Relaxed structures: R-3m KSmS2(10-11) on F-43m ZnS(110)

4 cells of KSmS2(10-11) on 6 of ZnS(110), with [01-1-1] along [1-10]; the film is strained by +2.6% and −1.8% in the plane and +0.7% along its normal. The learned potential PET-MAD placed the film on the substrate, for up to three pairs of terminations. DFT then relaxed up to 6 Å on each side of the interface, with the rest of the substrate held and the rest of the film rigid, and the same atoms of each slab alone.

The interface (24 K, 108 S, 24 Sm and 60 Zn atoms), relaxed in r2SCAN+rVV10:
216
Lattice="-7.595 0 0 -3.7975 -16.1114 0 0 0 53.76" pbc="T T F"
S -7.597 -11.991 6.973
S -3.799 -11.991 6.973
S -7.597 -6.62 6.973
S -3.799 -6.62 6.973
S -7.597 -1.25 6.973
S -3.799 -1.25 6.973
Zn -9.497 -13.044 7.538
Zn -5.699 -13.044 7.538
Zn -5.699 -7.673 7.538
Zn -1.902 -7.673 7.538
Zn -5.699 -2.303 7.538
Zn -1.902 -2.303 7.538
Zn -7.593 -10.745 8.913
Zn -3.796 -10.745 8.913
Zn -7.593 -5.375 8.913
Zn -3.796 -5.375 8.913
Zn -7.593 -0.004 8.913
Zn -3.796 -0.004 8.913
S -9.493 -14.768 9.014
S -5.695 -14.768 9.014
S -9.493 -9.398 9.014
S -5.695 -9.398 9.014
S -5.695 -4.027 9.014
S -1.898 -4.027 9.014
Zn -9.493 -13.416 10.921
Zn -5.695 -13.416 10.921
S -7.594 -12.064 10.871
S -3.796 -12.064 10.871
Zn -5.695 -8.045 10.921
Zn -1.898 -8.045 10.921
S -7.594 -6.694 10.871
S -3.796 -6.694 10.871
Zn -5.695 -2.675 10.921
Zn -1.898 -2.675 10.921
S -7.594 -1.323 10.871
S -3.796 -1.323 10.871
S -9.494 -14.769 12.791
S -5.696 -14.769 12.791
Zn -7.595 -10.741 12.791
Zn -3.798 -10.741 12.791
S -9.494 -9.398 12.791
S -5.696 -9.398 12.791
Zn -7.595 -5.37 12.791
Zn -3.798 -5.37 12.791
S -5.696 -4.028 12.791
S -1.899 -4.028 12.791
Zn -3.798 0 12.791
Zn 0 0 12.791
Zn -9.494 -13.426 14.69
Zn -5.696 -13.426 14.69
S -7.595 -12.084 14.69
S -3.797 -12.084 14.69
Zn -5.696 -8.056 14.69
Zn -1.899 -8.056 14.69
S -7.595 -6.713 14.69
S -3.797 -6.713 14.69
Zn -5.696 -2.685 14.69
Zn -1.899 -2.685 14.69
S -7.595 -1.343 14.69
S -3.798 -1.343 14.69
S -9.494 -14.769 16.589
S -5.696 -14.769 16.589
Zn -7.595 -10.741 16.589
Zn -3.798 -10.741 16.589
S -9.494 -9.398 16.589
S -5.696 -9.398 16.589
Zn -7.595 -5.37 16.589
Zn -3.798 -5.37 16.589
S -5.696 -4.028 16.589
S -1.899 -4.028 16.589
Zn -3.798 0 16.589
Zn 0 0 16.589
Zn -9.494 -13.426 18.488
Zn -5.696 -13.426 18.488
S -7.595 -12.084 18.488
S -3.797 -12.084 18.488
Zn -5.696 -8.056 18.488
Zn -1.899 -8.056 18.488
S -7.595 -6.713 18.488
S -3.797 -6.713 18.488
Zn -5.696 -2.685 18.488
Zn -1.899 -2.685 18.488
S -7.595 -1.343 18.488
S -3.798 -1.343 18.488
Zn -7.629 -16.061 20.338
S -5.69 -14.783 20.336
Zn -7.613 -10.72 20.335
Zn -3.785 -5.344 20.322
S -9.513 -14.72 20.439
Zn -3.786 -10.757 20.424
S -9.501 -9.382 20.397
S -5.698 -9.411 20.391
Zn -7.586 -5.381 20.367
S -5.704 -4.003 20.418
S -1.879 -4.002 20.381
Zn -7.582 -0.004 20.43
Zn -5.617 -13.393 22.188
S -7.573 -12.108 22.206
S -3.809 -6.82 22.158
S -3.881 -1.331 22.225
S -7.565 -6.769 22.256
Zn -5.83 -2.6 22.318
Zn -1.899 -2.552 22.252
Zn -9.528 -13.398 22.412
S -3.771 -12.016 22.386
Zn -5.665 -8.184 22.395
Zn -9.471 -8.104 22.379
S -7.635 -1.192 22.453
Zn -3.975 -4.964 23.362
Zn -7.473 -10.338 23.592
Zn -7.659 -15.753 23.712
Zn -7.774 -5.017 23.671
S -5.773 -14.651 24.06
S -2.101 -3.951 24.051
S -5.835 -3.975 24.221
S -9.336 -9.357 24.3
S -9.446 -14.606 24.419
Zn -3.623 -10.696 24.402
S -5.595 -9.388 24.363
Zn -3.853 -15.824 24.451
K -6.246 -12.385 25.886
K -3.929 -4.907 26.447
S -3.351 -11.665 26.545
S -4.219 -15.888 26.755
S -2.47 -7.416 27.041
S -1.343 -3.609 27.151
Sm -9.894 -14.079 27.61
Sm -9.108 -9.79 27.687
Sm -7.006 -2.018 27.912
Sm -8.036 -5.952 27.991
S -7.824 -12.367 28.503
S -6.855 -8.444 28.623
S -4.876 -0.295 28.614
S -5.758 -4.41 28.757
K -6.011 -15.081 29.266
K -5.103 -11.009 29.3
K -4.17 -7.096 29.53
K -3.142 -2.886 29.497
S -3.315 -13.729 30.171
S -2.406 -9.732 30.284
S -0.446 -1.623 30.373
S -1.438 -5.688 30.459
Sm -8.779 -12.138 31.156
Sm -7.832 -8.132 31.225
Sm -5.905 -0.022 31.197
Sm -6.865 -4.077 31.279
S -7.647 -14.507 32.142
S -6.698 -10.479 32.142
S -5.749 -6.451 32.142
S -4.799 -2.423 32.142
K -4.923 -13.256 32.986
K -3.974 -9.228 32.986
K -3.024 -5.2 32.986
K -2.075 -1.172 32.986
S -10.741 -16.034 33.829
S -9.791 -12.006 33.829
S -8.842 -7.978 33.829
S -7.893 -3.95 33.829
Sm -8.679 -14.34 34.756
Sm -7.73 -10.312 34.756
Sm -6.78 -6.284 34.756
Sm -5.831 -2.256 34.756
S -6.62 -12.649 35.682
S -5.67 -8.621 35.682
S -4.721 -4.594 35.682
S -3.772 -0.566 35.682
K -4.845 -15.426 36.526
K -3.896 -11.398 36.526
K -2.946 -7.37 36.526
K -1.997 -3.343 36.526
S -9.713 -14.176 37.369
S -8.764 -10.148 37.369
S -7.814 -6.12 37.369
S -6.865 -2.092 37.369
Sm -7.652 -12.482 38.295
Sm -6.702 -8.455 38.295
Sm -5.753 -4.427 38.295
Sm -4.803 -0.399 38.295
S -6.542 -14.82 39.222
S -5.592 -10.792 39.222
S -4.643 -6.764 39.222
S -3.693 -2.736 39.222
K -3.817 -13.569 40.066
K -2.868 -9.541 40.066
K -1.919 -5.513 40.066
K -0.969 -1.485 40.066
S -8.685 -12.319 40.909
S -7.736 -8.291 40.909
S -6.787 -4.263 40.909
S -5.837 -0.235 40.909
Sm -7.606 -14.681 41.783
Sm -6.636 -10.65 41.77
Sm -5.707 -6.625 41.783
Sm -4.737 -2.594 41.77
S -5.463 -13.084 42.585
S -4.511 -9.036 42.607
S -3.564 -5.029 42.585
S -2.612 -0.98 42.607
K -11.281 -15.841 43.644
K -10.316 -11.704 43.579
K -9.382 -7.785 43.644
K -8.417 -3.648 43.579
S -7.593 -10.386 44.31
S -5.694 -2.33 44.31
S -8.615 -14.416 44.368
S -6.716 -6.361 44.368
Sm -6.404 -12.819 45.023
Sm -4.505 -4.763 45.023
Sm -5.39 -8.846 45.09
Sm -3.491 -0.791 45.09
S -5.579 -15.118 46.122
S -4.58 -11.184 46.084
S -3.68 -7.062 46.122
S -2.682 -3.128 46.084
K -10.614 -13.679 46.969
K -8.716 -5.623 46.969

The strained slab of R-3m KSmS2(10-11) alone (24 K, 48 S and 24 Sm atoms), relaxed in r2SCAN+rVV10:
96
Lattice="-7.595 0 0 -3.7975 -16.1114 0 0 0 34.56" pbc="T T F"
K -5.882 -13.082 6.708
K -3.983 -5.026 6.708
S -3.329 -11.652 7.53
S -1.431 -3.596 7.53
S -4.335 -15.584 7.577
S -2.437 -7.529 7.577
Sm -10.046 -13.962 8.647
Sm -9.155 -9.88 8.587
Sm -8.147 -5.906 8.647
Sm -7.256 -1.825 8.587
S -7.787 -12.372 9.323
S -5.888 -4.316 9.323
S -6.911 -8.356 9.389
S -5.012 -0.3 9.389
K -5.152 -10.943 10.087
K -3.253 -2.888 10.087
K -6.117 -15.072 10.156
K -4.218 -7.017 10.156
S -3.411 -13.68 11.136
S -2.465 -9.675 11.116
S -1.512 -5.624 11.136
S -0.566 -1.619 11.116
Sm -8.813 -12.097 11.973
Sm -7.883 -8.072 11.979
Sm -6.914 -4.041 11.973
Sm -5.984 -0.016 11.979
S -7.712 -14.471 12.897
S -6.763 -10.443 12.897
S -5.813 -6.415 12.897
S -4.864 -2.387 12.897
K -4.988 -13.22 13.741
K -4.038 -9.192 13.741
K -3.089 -5.164 13.741
K -2.14 -1.136 13.741
S -10.805 -15.998 14.584
S -9.856 -11.97 14.584
S -8.907 -7.942 14.584
S -7.957 -3.914 14.584
Sm -8.744 -14.304 15.51
Sm -7.795 -10.276 15.51
Sm -6.845 -6.248 15.51
Sm -5.896 -2.22 15.51
S -6.685 -12.613 16.436
S -5.735 -8.585 16.436
S -4.786 -4.558 16.436
S -3.836 -0.53 16.436
K -4.91 -15.39 17.28
K -3.96 -11.362 17.28
K -3.011 -7.334 17.28
K -2.061 -3.307 17.28
S -9.778 -14.14 18.123
S -8.828 -10.112 18.123
S -7.879 -6.084 18.123
S -6.93 -2.056 18.123
Sm -7.716 -12.447 19.05
Sm -6.767 -8.419 19.05
Sm -5.818 -4.391 19.05
Sm -4.868 -0.363 19.05
S -6.606 -14.784 19.976
S -5.657 -10.756 19.976
S -4.708 -6.728 19.976
S -3.758 -2.7 19.976
K -3.882 -13.533 20.82
K -2.933 -9.505 20.82
K -1.983 -5.477 20.82
K -1.034 -1.449 20.82
S -8.75 -12.283 21.663
S -7.801 -8.255 21.663
S -6.852 -4.227 21.663
S -5.902 -0.199 21.663
Sm -7.67 -14.645 22.537
Sm -6.7 -10.614 22.525
Sm -5.771 -6.589 22.537
Sm -4.802 -2.558 22.525
S -5.527 -13.048 23.339
S -3.629 -4.992 23.339
S -4.576 -9 23.361
S -2.677 -0.944 23.361
K -2.785 -11.668 24.333
K -0.886 -3.612 24.333
K -3.751 -15.805 24.398
K -1.852 -7.749 24.398
S -8.68 -14.38 25.122
S -7.658 -10.35 25.064
S -6.781 -6.324 25.122
S -5.759 -2.295 25.064
Sm -6.469 -12.783 25.778
Sm -5.455 -8.81 25.845
Sm -4.57 -4.727 25.778
Sm -3.556 -0.755 25.845
S -4.645 -11.148 26.838
S -2.746 -3.092 26.838
S -5.644 -15.082 26.876
S -3.745 -7.026 26.876
K -10.679 -13.643 27.723
K -8.78 -5.588 27.723
